Relaxed point defects in Se2In3Te (P63cm)

Each is one defect in a periodic cell, named by the atoms that it adds and removes. Nearby atoms may have rearranged, and its site needn't be the most stable one. Unless it was free, the lattice is the bulk crystal's, which may come from another functional.

One interstitial Se atom (In36Se25Te12, charge +4), relaxed in r2SCAN+rVV10:
73
Lattice="10.7163 6.187 0 0 12.3741 0 0 0 17.1625" pbc="T T T"
Se 1.132 6.155 0.152
In 2.433 4.035 1.113
In 2.418 8.302 1.091
In 5.93 10.283 1.1
In 2.353 12.347 1.133
In 5.925 14.446 1.089
In 5.984 6.174 1.211
In 9.507 8.212 1.217
In 9.389 12.358 1.207
In 9.5 16.508 1.211
In 2.349 4.291 3.906
In 2.322 8.051 3.892
In 5.951 10.248 3.872
In 2.211 12.355 3.91
In 5.926 14.499 3.862
In 5.926 6.174 4.002
In 9.529 8.166 4.003
In 9.515 16.541 3.995
In 9.477 12.34 4.051
Se 3.569 6.184 5.244
Se 6.951 12.384 5.172
Se 10.683 18.536 5.279
Te 3.509 2.033 5.416
Te 3.538 10.327 5.443
Te 0.026 4.086 5.468
Te 0.002 8.239 5.457
Te 7.118 8.27 5.485
Te 7.115 16.454 5.487
Se 4.826 12.369 6.89
Se 2.409 4.127 8.472
Se 5.975 6.189 8.529
Se 2.414 8.232 8.531
Se 9.56 8.251 8.529
Se 9.561 12.35 8.514
Se 9.571 16.488 8.564
Se 2.636 12.364 8.746
Se 5.932 14.319 8.711
Se 5.93 10.423 8.782
In 1.218 2.125 9.739
In 1.225 6.158 9.734
In 4.73 4.167 9.755
In 8.357 6.185 9.76
In 4.752 8.191 9.783
In 1.23 10.246 9.774
In 8.447 10.31 9.804
In 8.439 14.396 9.77
In 4.859 12.39 10.28
In 1.27 6.206 12.505
In 8.405 6.227 12.535
In 1.199 2.036 12.552
In 4.744 4.183 12.563
In 4.76 8.264 12.587
In 1.215 10.439 12.581
In 8.311 10.404 12.616
In 8.283 14.405 12.575
In 4.879 12.444 13.024
Se 0.014 0.047 13.788
Se 3.585 6.224 13.75
Te 0.025 8.282 13.93
Te 0.04 4.164 13.998
Te 7.159 4.158 13.992
Te 7.163 8.276 14.025
Se 7.293 12.407 13.991
Te 3.51 2.202 14.147
Te 3.553 10.277 14.137
Se 1.157 2.038 17.124
Se 4.772 4.16 17.076
Se 8.336 6.172 17.117
Se 4.779 8.19 17.089
Se 1.14 10.297 17.102
Se 8.332 10.279 17.132
Se 4.738 12.357 17.102
Se 8.33 14.434 17.136

One interstitial Se atom (In36Se25Te12, charge -2), loosely relaxed in r2SCAN+rVV10:
73
Lattice="10.7163 6.187 0 0 12.3741 0 0 0 17.1625" pbc="T T T"
Se 4.76 8.21 0.011
Se 8.369 10.255 0.029
In 5.985 14.384 1.141
In 2.425 4.082 1.164
In 5.978 6.133 1.176
In 2.39 8.222 1.224
In 9.575 8.17 1.222
In 5.961 10.276 1.211
In 2.422 12.288 1.185
In 9.558 12.344 1.224
In 9.583 16.428 1.177
In 2.425 4.118 3.945
In 6.002 14.323 3.927
In 9.609 16.464 3.945
In 5.919 6.123 3.957
In 9.589 8.123 4.001
In 2.424 8.159 3.992
In 5.99 10.293 3.992
In 2.359 12.262 3.956
In 9.506 12.314 4.006
Se 3.595 6.121 5.206
Se 0.041 12.284 5.205
Se 7.157 12.325 5.212
Te 0.041 4.058 5.443
Te 7.159 8.177 5.43
Te 3.59 14.369 5.384
Te 7.178 16.424 5.389
Te 0.028 8.196 5.456
Te 3.598 10.237 5.473
Se 9.656 8.005 8.164
Se 5.863 10.256 8.322
Se 9.622 12.434 8.325
Se 2.375 12.287 8.411
Se 9.569 16.435 8.446
Se 2.413 4.063 8.492
Se 5.984 6.136 8.473
Se 5.942 14.435 8.454
Se 2.454 8.13 8.634
In 1.094 1.974 9.582
In 8.441 6.218 9.584
In 4.748 12.311 9.616
In 8.358 14.379 9.635
In 4.78 4.097 9.714
In 1.113 6.053 9.704
In 4.919 8.248 9.7
In 1.208 10.253 9.659
In 7.704 11.381 10.133
Se 8.931 9.322 11.122
In 1.145 2.013 12.389
In 8.409 6.245 12.394
In 1.173 10.332 12.439
In 4.881 12.319 12.403
In 8.323 14.318 12.42
In 4.785 4.128 12.494
In 1.23 6.064 12.49
In 4.897 8.188 12.488
In 8.427 10.272 13.429
Se 3.606 6.183 13.653
Se 0.021 12.353 13.69
Te 0.023 8.195 13.908
Te 3.601 10.27 13.897
Se 7.094 12.452 13.926
Te 3.624 14.37 13.907
Te 7.207 16.45 13.909
Te 0.379 4.036 14.289
Te 7.083 7.971 14.282
Se 4.795 4.077 17.086
Se 1.229 10.248 17.091
Se 4.791 12.309 17.102
Se 8.379 14.373 17.114
Se 1.234 1.983 17.157
Se 8.383 6.113 17.153
Se 1.215 6.161 17.156

One interstitial Se atom (In36Se25Te12, charge -4), relaxed in r2SCAN+rVV10:
73
Lattice="10.7163 6.187 0 0 12.3741 0 0 0 17.1625" pbc="T T T"
Se 1 2.314 0.136
Se 8.248 6.429 0.128
Se 1.273 6.514 0.146
Se 8.373 14.788 0.094
Se 1.019 10.651 0.18
In 5.887 10.806 0.866
In 5.826 14.564 0.919
In 9.507 12.599 1.081
In 2.332 4.307 1.209
In 5.854 6.458 1.26
In 2.459 8.776 1.384
In 9.162 8.809 1.367
In 9.423 16.818 1.473
In 1.346 12.749 1.985
Se 3.837 11.806 2.387
In 6.375 10.003 3.649
In 5.642 13.96 3.645
In 9.449 12.274 3.848
In 9.867 7.739 3.944
In 2.415 4.045 3.982
In 5.91 6.11 4.041
In 2.525 8.225 4.123
In 9.49 16.56 4.268
In 2.256 11.872 4.691
Se 7.112 12.243 5.033
Se 3.554 6.062 5.258
Te 10.673 10.198 5.336
Te 6.921 16.191 5.302
Te 0.003 8.105 5.429
Te 7.353 8.006 5.514
Te 3.531 14.327 5.525
Te 4.058 9.916 5.744
Se 10.57 18.326 5.927
Se 6.005 6.108 8.488
Se 2.431 8.163 8.546
Se 9.57 8.183 8.472
Se 2.429 4.075 8.554
Se 6.081 10.28 8.637
Se 2.453 12.292 8.573
Se 9.592 12.3 8.554
Se 6.023 14.351 8.57
Se 9.552 16.374 8.556
In 1.202 2.01 9.739
In 4.817 4.063 9.745
In 8.389 6.12 9.692
In 4.838 8.178 9.715
In 1.229 10.226 9.741
In 1.24 6.119 9.797
In 8.475 10.228 9.811
In 4.822 12.328 9.835
In 8.386 14.332 9.804
In 1.258 2.038 12.51
In 4.78 4.141 12.528
In 8.437 6.168 12.487
In 4.796 8.202 12.504
In 1.228 10.338 12.525
In 1.285 6.157 12.583
In 8.455 10.353 12.57
In 4.921 12.407 12.61
In 8.385 14.348 12.572
Se 0.05 12.371 13.729
Se 3.645 6.185 13.767
Se 7.265 12.329 13.825
Te 7.209 8.24 13.976
Te 0.07 8.251 14.049
Te 3.635 10.307 13.999
Te 7.201 16.482 13.993
Te 0.112 4.092 14.099
Te 3.617 14.453 14.055
Se 5.04 12.765 16.428
Se 8.36 10.709 16.78
Se 4.683 4.411 17.101
Se 4.706 8.489 17.125

One interstitial Se atom (In36Se25Te12, charge +3, atomic moments summing to 0.6 μB), loosely relaxed in r2SCAN+rVV10:
73
Lattice="10.7163 6.187 0 0 12.3741 0 0 0 17.1625" pbc="T T T"
Se 1.021 6.065 0.025
In 2.327 4 1.073
In 2.271 8.173 1.102
In 5.824 10.229 1.075
In 2.253 12.296 1.146
In 5.829 14.413 1.069
In 5.877 6.15 1.206
In 9.427 8.18 1.193
In 9.323 12.287 1.181
In 9.416 16.457 1.199
In 5.785 10.153 3.842
In 5.813 14.504 3.841
In 2.305 4.224 3.872
In 2.21 8.001 3.884
In 2.136 12.225 3.922
In 5.826 6.146 4.002
In 9.457 8.125 3.979
In 9.469 12.283 4.017
In 9.411 16.472 3.986
Se 6.839 12.324 5.074
Se 3.476 6.102 5.237
Te 3.383 10.12 5.35
Se 10.578 18.475 5.251
Te 3.429 14.286 5.447
Te 7.015 4.051 5.497
Te 7.05 8.24 5.468
Te 10.702 10.207 5.465
Te 10.588 14.365 5.475
Se 4.98 12.417 6.8
Se 2.53 4.188 8.521
Se 2.509 8.282 8.524
Se 9.654 8.313 8.545
Se 6.078 6.286 8.57
Se 9.659 12.438 8.576
Se 9.698 16.566 8.587
Se 6.029 10.519 8.715
Se 2.718 12.425 8.689
Se 6.113 14.55 8.854
In 1.333 2.155 9.741
In 1.339 6.221 9.769
In 8.468 6.25 9.786
In 4.844 8.301 9.789
In 1.366 10.314 9.79
In 8.524 10.379 9.803
In 4.844 4.3 9.856
In 8.582 14.512 9.865
In 4.96 12.518 10.182
In 1.264 2.035 12.537
In 1.344 6.241 12.548
In 4.79 4.271 12.649
In 8.486 6.248 12.565
In 4.809 8.309 12.597
In 1.294 10.436 12.59
In 8.359 10.424 12.606
In 8.406 14.436 12.655
In 4.951 12.488 12.929
Se 3.639 6.301 13.843
Se 0.096 12.427 13.808
Te 0.095 4.163 13.977
Te 7.233 4.191 14.036
Te 0.129 8.306 14.026
Te 7.223 8.298 14.03
Se 7.34 12.425 13.985
Te 3.578 2.209 14.136
Te 3.644 10.355 14.14
Se 1.076 1.976 17.096
Se 4.691 4.131 17.059
Se 8.241 6.133 17.128
Se 4.655 8.144 17.078
Se 1.059 10.237 17.108
Se 8.229 10.229 17.106
Se 4.64 12.325 17.103
Se 8.243 14.379 17.135

One interstitial Se atom (In36Se25Te12, charge -1, atomic moments summing to 0.5 μB), loosely relaxed in r2SCAN+rVV10:
73
Lattice="10.7163 6.187 0 0 12.3741 0 0 0 17.1625" pbc="T T T"
Se 4.764 8.206 0.007
Se 8.373 10.25 0.01
In 5.988 14.386 1.146
In 2.433 4.078 1.164
In 5.981 6.129 1.172
In 2.396 8.217 1.22
In 9.576 8.165 1.209
In 5.967 10.273 1.198
In 2.432 12.286 1.179
In 9.559 12.34 1.207
In 9.582 16.423 1.171
In 2.44 4.115 3.946
In 2.363 12.277 3.949
In 6.007 14.323 3.934
In 9.601 16.466 3.94
In 5.918 6.113 3.953
In 2.44 8.135 3.986
In 9.596 8.114 3.988
In 6 10.296 3.977
In 9.504 12.309 3.987
Se 3.603 6.113 5.22
Se 0.048 12.277 5.198
Se 7.166 12.321 5.211
Te 0.043 4.055 5.421
Te 0.034 8.194 5.431
Te 7.166 8.174 5.408
Te 3.595 10.236 5.445
Te 3.595 14.367 5.392
Te 7.184 16.426 5.395
Se 9.642 8.038 8.177
Se 5.816 10.272 8.298
Se 9.614 12.489 8.309
Se 2.387 4.081 8.483
Se 5.976 6.15 8.475
Se 2.378 12.308 8.463
Se 5.942 14.431 8.462
Se 9.549 16.463 8.497
Se 2.436 8.149 8.633
In 1.075 2.005 9.602
In 8.42 6.266 9.61
In 4.739 12.337 9.643
In 4.758 4.108 9.698
In 1.133 6.065 9.731
In 4.887 8.226 9.722
In 1.203 10.261 9.698
In 8.34 14.424 9.655
In 7.831 11.165 9.774
Se 8.937 9.394 11.172
In 1.163 1.998 12.41
In 8.404 6.222 12.418
In 4.87 12.298 12.437
In 8.329 14.293 12.441
In 4.776 4.131 12.475
In 1.224 6.069 12.518
In 4.887 8.203 12.51
In 1.164 10.334 12.474
In 8.426 10.28 13.508
Se 3.611 6.181 13.653
Se 0.013 12.356 13.712
Te 0.009 8.193 13.93
Te 3.591 10.271 13.932
Se 7.084 12.45 13.922
Te 3.63 14.368 13.899
Te 7.203 16.431 13.887
Te 0.386 4.026 14.299
Te 7.081 7.964 14.282
Se 4.799 4.074 17.082
Se 8.383 6.105 17.146
Se 1.232 10.245 17.095
Se 4.799 12.311 17.099
Se 8.376 14.372 17.11
Se 1.24 1.978 17.157
Se 1.223 6.156 17.155

In in place of one Te atom (In37Se24Te11, charge +1), loosely relaxed in r2SCAN+rVV10:
72
Lattice="10.7163 6.187 0 0 12.3741 0 0 0 17.1625" pbc="T T T"
Se 8.338 6.103 0.001
Se 8.368 14.396 0.028
In 9.624 12.254 0.978
In 9.623 8.159 1.141
In 6.003 10.281 1.136
In 2.426 4.005 1.208
In 5.963 6.148 1.218
In 2.409 8.194 1.198
In 2.429 12.312 1.203
In 5.959 14.395 1.193
In 9.576 16.467 1.23
In 9.473 12.479 3.767
In 10.04 8.406 3.899
In 6.045 10.294 3.909
In 1.951 3.907 3.988
In 5.804 6.071 4.011
In 2.43 8.095 3.978
In 2.414 12.23 4.003
In 5.899 14.436 3.979
In 9.543 16.573 4.016
Se 7.203 12.359 5.132
Se 3.378 5.957 5.173
Te 7.43 8.228 5.238
Se 0.072 12.381 5.23
Te 10.714 14.335 5.449
Te 3.685 10.159 5.453
Te 3.51 14.379 5.46
Te 7.146 16.467 5.497
In 9.458 10.527 6.478
Se 2.33 4.158 8.523
Se 5.936 6.241 8.505
Se 5.926 14.474 8.538
Se 2.369 8.29 8.554
Se 5.994 10.357 8.589
Se 2.375 12.406 8.565
Se 9.515 16.557 8.561
Se 9.51 8.371 8.673
Se 9.499 12.421 8.748
In 4.735 4.176 9.733
In 1.228 2.092 9.816
In 1.257 6.222 9.834
In 8.282 6.209 9.778
In 4.757 8.282 9.762
In 1.181 10.347 9.794
In 4.756 12.409 9.79
In 8.255 14.568 9.828
In 8.258 10.361 10
In 4.722 4.228 12.531
In 4.726 8.256 12.549
In 1.168 2.053 12.595
In 1.252 6.238 12.613
In 8.382 6.252 12.569
In 1.149 10.41 12.573
In 4.82 12.43 12.579
In 8.275 14.449 12.61
In 8.285 10.445 12.758
Se 3.59 6.237 13.816
Se 10.7 6.232 13.821
Se 7.103 12.476 13.916
Te 3.587 2.126 14.028
Te 7.116 4.201 14.032
Te 3.565 10.359 14.024
Te 10.694 14.49 14.04
Te 0.035 4.165 14.08
Te 7.108 8.27 14.065
Se 1.276 1.943 17.056
Se 4.806 4.088 17.135
Se 1.304 6.112 17.081
Se 4.787 8.2 17.149
Se 8.378 10.21 17.057
Se 4.801 12.336 17.114
Se 1.214 10.25 17.151

In in place of one Te atom (In37Se24Te11, charge +3), relaxed in r2SCAN+rVV10:
72
Lattice="10.7163 6.187 0 0 12.3741 0 0 0 17.1625" pbc="T T T"
Se 4.841 4.119 0.029
Se 4.791 8.233 0.014
Se 1.204 10.309 0.001
Se 8.366 6.155 0.071
Se 8.356 14.431 0.119
In 2.395 4.14 1.041
In 9.581 8.275 1.099
In 9.576 12.308 1.138
In 2.414 8.269 1.216
In 5.951 10.312 1.22
In 2.417 12.353 1.221
In 5.974 6.212 1.272
In 5.946 14.401 1.275
In 9.599 16.496 1.296
In 2.698 4.177 3.832
In 9.458 8.009 3.896
In 2.431 8.205 3.997
In 5.97 10.37 4.002
In 2.329 12.361 4.006
In 9.443 12.406 3.953
In 5.935 6.179 4.067
In 5.973 14.396 4.066
In 9.56 16.519 4.086
Se 0.015 0.04 5.323
Se 3.543 6.167 5.299
Se 7.186 12.348 5.292
Te 3.478 2.097 5.512
Te 0.035 8.143 5.517
Te 7.204 8.309 5.517
Te 3.575 10.307 5.49
Te 7.153 16.486 5.54
In 10.592 10.457 6.555
Se 2.203 4.139 8.483
Se 5.909 6.2 8.478
Se 2.352 8.245 8.538
Se 9.542 8.342 8.53
Se 2.344 12.383 8.535
Se 5.892 14.405 8.459
Se 9.515 16.507 8.499
Se 5.94 10.308 8.559
Se 9.539 12.257 8.561
In 4.728 4.115 9.65
In 8.283 6.172 9.696
In 8.261 14.465 9.67
In 1.172 2.024 9.821
In 4.731 8.242 9.76
In 1.166 10.31 9.765
In 4.72 12.359 9.769
In 1.201 6.228 9.85
In 8.248 10.273 9.882
In 4.626 4.177 12.458
In 8.391 6.265 12.493
In 4.708 8.22 12.541
In 1.139 10.385 12.545
In 8.304 14.328 12.467
In 1.145 2.034 12.602
In 1.22 6.216 12.625
In 4.793 12.387 12.554
In 8.267 10.377 12.656
Te 7.105 4.123 13.802
Se 3.574 6.183 13.785
Se 10.676 6.2 13.794
Se 7.107 12.419 13.825
Te 3.57 2.09 14.016
Te 7.102 8.229 14.036
Te 3.545 10.323 14.013
Te 10.646 14.478 14.002
Te 10.698 10.329 14.057
Se 1.236 2.032 17.114
Se 1.214 6.217 17.108
Se 8.329 10.301 17.126
Se 4.785 12.371 17.157

In in place of one Te atom (In37Se24Te11, charge -1), relaxed in r2SCAN+rVV10:
72
Lattice="10.7163 6.187 0 0 12.3741 0 0 0 17.1625" pbc="T T T"
Se 1.16 6.098 0.033
Se 8.371 14.426 -0.002
In 9.542 8.289 1.092
In 5.972 14.461 1.136
In 5.941 6.172 1.212
In 2.363 8.177 1.179
In 5.958 10.302 1.177
In 2.389 12.368 1.21
In 9.54 16.494 1.213
In 2.407 4.044 1.285
In 9.484 12.331 1.334
In 9.854 8.704 3.839
In 2.32 8.014 3.948
In 5.981 14.401 3.909
In 5.853 6.139 4.006
In 5.883 10.32 3.969
In 2.34 12.286 4.006
In 9.565 16.576 4.003
In 2.043 3.785 4.095
In 9.318 11.823 4.136
Se 3.434 5.959 5.148
Se 10.684 6.362 5.117
Se 6.951 12.367 5.234
Te 7.289 8.27 5.294
Te 10.594 14.227 5.324
Te 3.477 10.121 5.43
Te 7.15 16.473 5.448
Te 3.662 14.29 5.473
In 0.048 4.237 6.406
Se 5.968 6.234 8.539
Se 9.562 8.338 8.533
Se 2.424 4.162 8.615
Se 2.368 8.268 8.563
Se 5.956 10.338 8.559
Se 2.378 12.394 8.562
Se 9.529 12.423 8.597
Se 5.962 14.479 8.58
Se 9.538 16.537 8.55
In 8.345 6.224 9.748
In 1.212 2.078 9.799
In 4.825 4.181 9.823
In 1.205 6.224 9.83
In 4.756 8.271 9.773
In 1.186 10.333 9.795
In 8.319 10.352 9.806
In 4.765 12.4 9.777
In 8.331 14.507 9.811
In 8.39 6.248 12.545
In 1.165 2.062 12.583
In 4.767 4.236 12.61
In 1.235 6.235 12.611
In 4.719 8.246 12.559
In 1.15 10.39 12.582
In 8.299 10.418 12.59
In 4.813 12.426 12.562
In 8.294 14.461 12.599
Se 3.568 6.241 13.841
Se 10.711 6.232 13.813
Se 7.131 12.432 13.83
Te 3.581 2.113 14.035
Te 7.129 8.297 14.023
Te 3.57 10.36 14.031
Te 7.175 4.211 14.079
Te 10.707 10.347 14.053
Te 10.704 14.48 14.072
Se 1.235 2.002 17.066
Se 4.766 4.135 17.106
Se 4.752 8.222 17.138
Se 8.282 10.335 17.052
Se 4.766 12.373 17.13
Se 8.321 6.162 17.151
Se 1.203 10.283 17.155

In in place of one Te atom (In37Se24Te11, charge -3), loosely relaxed in r2SCAN+rVV10:
72
Lattice="10.7163 6.187 0 0 12.3741 0 0 0 17.1625" pbc="T T T"
Se 8.35 14.355 0.006
In 5.953 6.145 1.159
In 2.355 8.196 1.212
In 5.981 10.298 1.187
In 2.332 12.393 1.209
In 5.945 14.442 1.157
In 9.487 16.472 1.163
In 2.387 4.108 1.335
In 9.495 8.223 1.351
In 9.545 12.317 1.399
In 5.892 6.173 3.943
In 5.901 14.361 3.932
In 9.549 16.495 3.941
In 2.383 8.143 4.003
In 5.987 10.342 3.973
In 2.256 12.38 3.997
In 1.972 4.244 4.162
In 9.814 8.501 4.184
In 9.592 11.884 4.232
Se 3.619 6.188 5.217
Se 7.072 12.397 5.167
Se 10.665 18.478 5.221
Te 3.515 2.092 5.371
Te 7.144 8.218 5.382
Te 3.551 10.3 5.391
Te 10.663 14.381 5.376
Te 7.124 16.458 5.378
In 0.043 4.057 6.273
Se 9.567 8.324 8.441
Se 2.419 4.149 8.539
Se 2.389 12.386 8.549
Se 9.548 12.38 8.477
Se 5.974 6.191 8.573
Se 2.384 8.279 8.551
Se 5.963 10.332 8.559
Se 5.963 14.458 8.56
Se 9.511 16.519 8.59
In 1.19 2.086 9.73
In 1.191 6.2 9.739
In 8.363 10.332 9.741
In 4.798 4.146 9.816
In 8.367 6.26 9.788
In 4.773 8.248 9.755
In 1.174 10.332 9.774
In 4.775 12.401 9.767
In 8.35 14.431 9.796
In 1.132 2.044 12.523
In 1.221 6.227 12.528
In 4.745 8.233 12.539
In 8.312 10.393 12.535
In 4.803 4.205 12.613
In 8.346 6.131 12.589
In 1.153 10.389 12.561
In 4.819 12.415 12.556
In 8.232 14.498 12.601
Se 3.549 6.232 13.783
Se 10.713 6.221 13.808
Se 7.14 12.389 13.81
Te 3.538 2.088 14.009
Te 0 4.16 14.013
Te 7.145 8.286 14.009
Te 3.576 10.34 14.008
Te 10.698 14.462 14.018
Te 7.121 4.169 14.234
Se 4.741 4.107 17.085
Se 8.325 6.162 17.101
Se 4.747 8.23 17.144
Se 1.183 10.287 17.148
Se 8.341 10.291 17.147
Se 4.729 12.349 17.148
Se 1.157 2.061 17.159
Se 1.176 6.155 17.155

In in place of one Te atom (In37Se24Te11, charge +2, atomic moments summing to 0.6 μB), relaxed in r2SCAN+rVV10:
72
Lattice="10.7163 6.187 0 0 12.3741 0 0 0 17.1625" pbc="T T T"
Se 4.819 4.107 0.048
Se 8.337 6.141 0.038
Se 8.34 14.449 0.083
In 2.366 4.121 1.061
In 9.562 8.269 1.053
In 9.571 12.313 1.062
In 2.411 8.257 1.196
In 5.954 10.305 1.198
In 2.411 12.357 1.214
In 5.962 6.202 1.269
In 5.947 14.392 1.274
In 9.586 16.503 1.27
In 2.349 4.138 3.873
In 9.637 8.293 3.865
In 9.55 12.232 3.878
In 2.433 8.186 3.979
In 5.988 10.346 3.982
In 2.338 12.356 4.003
In 5.92 6.146 4.058
In 5.996 14.368 4.06
In 9.559 16.553 4.058
Se 0.002 0.105 5.245
Se 3.499 6.114 5.236
Se 7.259 12.306 5.221
Te 0.012 8.107 5.434
Te 7.272 8.292 5.435
Te 3.488 2.103 5.47
Te 3.586 10.29 5.466
Te 7.164 16.469 5.528
In 10.663 10.437 6.655
Se 5.922 6.205 8.498
Se 2.346 8.25 8.544
Se 2.347 12.38 8.546
Se 5.9 14.418 8.497
Se 9.516 16.506 8.522
Se 2.273 4.14 8.575
Se 9.525 8.305 8.576
Se 5.939 10.311 8.556
Se 9.515 12.325 8.611
In 4.771 4.129 9.718
In 8.283 6.158 9.738
In 8.262 14.487 9.733
In 1.174 2.015 9.839
In 4.73 8.245 9.759
In 1.166 10.312 9.779
In 4.726 12.36 9.773
In 1.191 6.243 9.864
In 8.251 10.288 9.872
In 4.666 4.194 12.521
In 8.371 6.235 12.534
In 4.699 8.222 12.542
In 8.279 14.375 12.528
In 1.144 2.031 12.614
In 1.216 6.229 12.635
In 1.133 10.385 12.561
In 8.264 10.386 12.644
In 4.79 12.392 12.56
Se 3.564 6.201 13.81
Se 10.674 6.201 13.813
Se 7.101 12.417 13.836
Te 7.104 4.137 13.935
Te 3.569 2.091 14.028
Te 7.095 8.244 14.03
Te 3.545 10.327 14.018
Te 10.649 14.483 14.033
Te 10.694 10.334 14.052
Se 1.234 2.015 17.075
Se 1.231 6.209 17.066
Se 8.306 10.302 17.06
Se 4.781 12.369 17.147
Se 4.788 8.223 17.157
Se 1.203 10.307 17.153

In in place of one Te atom (In37Se24Te11, charge -2, atomic moments summing to 0.5 μB), loosely relaxed in r2SCAN+rVV10:
72
Lattice="10.7163 6.187 0 0 12.3741 0 0 0 17.1625" pbc="T T T"
Se 1.164 6.108 0.027
Se 8.368 14.392 0.004
In 5.963 14.447 1.134
In 5.948 6.153 1.185
In 2.359 8.176 1.196
In 9.515 8.255 1.21
In 5.967 10.295 1.178
In 2.365 12.375 1.206
In 9.515 16.49 1.193
In 2.392 4.058 1.328
In 9.506 12.315 1.364
In 5.964 14.39 3.907
In 5.878 6.155 3.973
In 2.344 8.049 3.971
In 9.81 8.624 3.993
In 5.916 10.325 3.968
In 2.31 12.322 3.998
In 9.578 16.557 3.976
In 2.012 3.957 4.159
In 9.427 11.845 4.181
Se 3.54 6.057 5.174
Se 10.679 6.266 5.163
Se 6.994 12.373 5.202
Te 7.21 8.241 5.337
Te 10.617 14.307 5.333
Te 3.497 10.187 5.406
Te 3.625 14.339 5.434
Te 7.154 16.469 5.411
In 0.044 4.174 6.325
Se 9.57 8.348 8.458
Se 2.43 4.167 8.592
Se 5.971 6.222 8.551
Se 2.375 8.281 8.562
Se 5.962 10.342 8.557
Se 2.385 12.397 8.561
Se 9.535 12.425 8.557
Se 5.967 14.479 8.58
Se 9.528 16.533 8.57
In 1.193 2.093 9.759
In 4.822 4.178 9.823
In 1.199 6.222 9.792
In 8.364 6.261 9.759
In 4.767 8.268 9.763
In 1.178 10.341 9.791
In 8.347 10.344 9.766
In 4.773 12.406 9.775
In 8.341 14.491 9.816
In 1.135 2.052 12.548
In 4.735 8.241 12.55
In 4.775 4.226 12.613
In 1.231 6.234 12.578
In 8.363 6.183 12.563
In 1.151 10.396 12.58
In 8.307 10.394 12.557
In 4.816 12.423 12.561
In 8.271 14.476 12.61
Se 3.561 6.241 13.821
Se 10.704 6.229 13.817
Se 7.139 12.403 13.813
Te 3.549 2.102 14.015
Te 7.138 8.287 14.019
Te 10.71 10.347 14.033
Te 3.576 10.35 14.022
Te 10.705 14.475 14.055
Te 7.139 4.183 14.155
Se 1.194 2.022 17.112
Se 4.747 4.115 17.103
Se 8.321 6.162 17.121
Se 4.748 8.219 17.139
Se 8.305 10.31 17.09
Se 4.751 12.358 17.133
Se 1.197 10.277 17.156

In in place of one Se atom (In37Se23Te12, charge +1), loosely relaxed in r2SCAN+rVV10:
72
Lattice="10.7163 6.187 0 0 12.3741 0 0 0 17.1625" pbc="T T T"
Se 8.36 10.252 0.002
In 9.605 8.125 1.003
In 2.424 4.067 1.137
In 2.425 12.275 1.117
In 9.594 16.405 1.109
In 6.002 6.126 1.171
In 2.418 8.181 1.193
In 5.973 10.234 1.206
In 9.567 12.319 1.199
In 5.99 14.365 1.206
In 9.604 8.115 3.806
In 2.452 4.104 3.918
In 1.939 12.183 3.88
In 9.873 16.73 3.882
In 5.943 6.095 3.953
In 2.457 8.083 3.985
In 5.977 10.319 3.993
In 9.448 12.342 3.985
In 6.004 14.298 3.997
Se 3.633 6.071 5.238
Se 7.157 12.304 5.285
Te 3.442 14.252 5.325
Te 7.357 16.465 5.338
Te 0.032 3.994 5.387
Te 7.244 8.152 5.39
Te 0.019 8.253 5.407
Te 3.512 10.281 5.396
In 10.662 6.446 6.736
Se 2.355 4.172 8.544
Se 5.947 6.24 8.53
Se 5.926 10.361 8.525
Se 9.501 12.442 8.52
Se 5.925 14.499 8.492
Se 2.348 8.314 8.557
Se 2.329 12.441 8.633
Se 9.506 16.585 8.612
Se 9.49 8.344 8.712
In 4.745 4.176 9.748
In 1.16 6.235 9.766
In 4.739 8.292 9.755
In 8.255 10.476 9.828
In 4.803 12.438 9.768
In 8.271 14.454 9.758
In 1.205 2.175 9.889
In 8.253 6.234 9.871
In 1.171 10.327 9.855
In 4.716 4.232 12.536
In 4.71 8.257 12.539
In 8.276 14.45 12.548
In 1.222 6.248 12.55
In 8.366 6.268 12.641
In 1.147 10.425 12.628
In 8.268 10.448 12.615
In 4.798 12.434 12.566
In 1.143 2.082 12.653
Se 3.551 6.242 13.788
Se 7.105 12.465 13.842
Se 10.696 6.246 13.87
Te 3.581 2.125 14.033
Te 7.113 4.172 14.021
Te 3.579 10.365 14.029
Te 10.675 14.483 14.019
Te 7.091 8.333 14.05
Te 10.686 10.398 14.051
Se 1.272 1.998 17.041
Se 8.354 6.084 17.05
Se 1.257 10.195 17.044
Se 4.819 4.053 17.13
Se 1.213 6.128 17.125
Se 4.798 8.181 17.136
Se 4.841 12.299 17.128
Se 8.344 14.329 17.121
